Relaxed point defects in Ba2SrB18 (P4/mmm)

Each is one defect in a periodic cell, named by the atoms that it adds and removes. Nearby atoms may have rearranged, and its site needn't be the most stable one. Unless it was free, the lattice is the bulk crystal's, which may come from another functional.

One interstitial N atom (B90Ba10NSr5, net moment 0.7 μB), relaxed in r2SCAN with the lattice free:
106
Lattice="8.4693 -4.2347 0 4.2347 8.4693 0 0 0 12.9471" pbc="T T T"
Sr 8.464 4.237 0.004
B 2.112 2.12 0.648
B 6.316 -2.122 0.854
B 6.378 2.127 0.854
B 10.575 2.151 0.854
B 6.354 6.323 0.854
B 9.307 -2.113 1.844
B 2.111 0.845 1.844
B 3.387 2.118 1.844
B 2.114 3.395 1.844
B 7.597 -2.112 2.04
B 2.109 -0.865 2.04
B 10.584 0.87 2.04
B 5.097 2.117 2.04
B 5.094 -2.112 2.128
B 6.345 -0.86 2.102
B 6.349 0.865 2.102
B 7.6 2.117 2.128
B 9.33 2.12 2.125
B 6.347 3.371 2.125
B 10.585 3.373 2.128
B 6.344 5.102 2.128
B 10.581 5.103 2.125
B 3.367 6.357 2.102
B 5.092 6.352 2.102
B 7.598 6.354 2.125
B 2.112 2.12 2.962
B 6.381 -2.102 3.384
B 6.313 2.107 3.384
B 10.594 2.086 3.384
B 6.334 6.389 3.384
Ba 8.522 -0.056 4.296
Ba 0.054 0.061 4.296
Ba 4.171 0.061 4.296
N 2.112 2.12 4.291
Ba 4.171 4.179 4.296
Ba 8.464 4.237 4.298
B 6.383 -2.103 5.208
B 6.311 2.108 5.208
B 10.593 2.084 5.208
B 6.335 6.39 5.208
B 2.112 2.12 5.616
B 5.098 -2.112 6.463
B 7.597 -2.113 6.544
B 2.11 -0.865 6.544
B 6.345 -0.861 6.485
B 6.349 0.867 6.485
B 10.584 0.87 6.544
B 5.097 2.118 6.544
B 7.596 2.117 6.463
B 9.331 2.12 6.466
B 6.347 3.371 6.466
B 10.584 3.369 6.463
B 6.344 5.106 6.463
B 10.582 5.104 6.466
B 3.366 6.356 6.485
B 5.094 6.353 6.485
B 7.598 6.355 6.466
B 9.311 -2.113 6.735
B 2.111 0.849 6.735
B 3.383 2.118 6.735
B 2.114 3.391 6.735
B 6.324 -2.121 7.751
B 6.37 2.126 7.751
B 10.576 2.143 7.751
B 6.353 6.332 7.751
B 2.112 2.12 7.952
Ba 8.464 4.237 8.636
Ba 4.248 -0.015 8.676
Ba 8.446 0.02 8.676
Ba 12.682 4.219 8.676
Ba 4.247 4.256 8.676
B 6.335 -2.119 9.549
B 6.359 2.124 9.549
B 10.577 2.132 9.549
B 6.351 6.342 9.549
B 2.112 2.12 9.59
B 5.09 -2.119 10.817
B 7.594 -2.117 10.817
B 9.323 -2.116 10.805
B 2.115 -0.868 10.817
B 6.344 -0.866 10.82
B 2.114 0.862 10.805
B 6.35 0.871 10.82
B 10.579 0.873 10.817
B 3.371 2.121 10.805
B 5.1 2.122 10.817
B 7.603 2.124 10.817
B 9.33 2.127 10.819
B 2.111 3.378 10.805
B 6.354 3.371 10.819
B 10.577 3.376 10.817
B 6.351 5.098 10.817
B 10.575 5.103 10.819
B 7.598 6.348 10.819
B 3.361 6.358 10.821
B 5.098 6.351 10.821
B 2.112 2.12 11.994
B 6.333 -2.12 12.07
B 6.361 2.125 12.07
B 10.576 2.134 12.07
B 6.352 6.34 12.07
Sr 4.243 -0.011 12.903
Sr 8.451 0.016 12.903
Sr 12.685 4.224 12.903
Sr 4.243 4.251 12.903
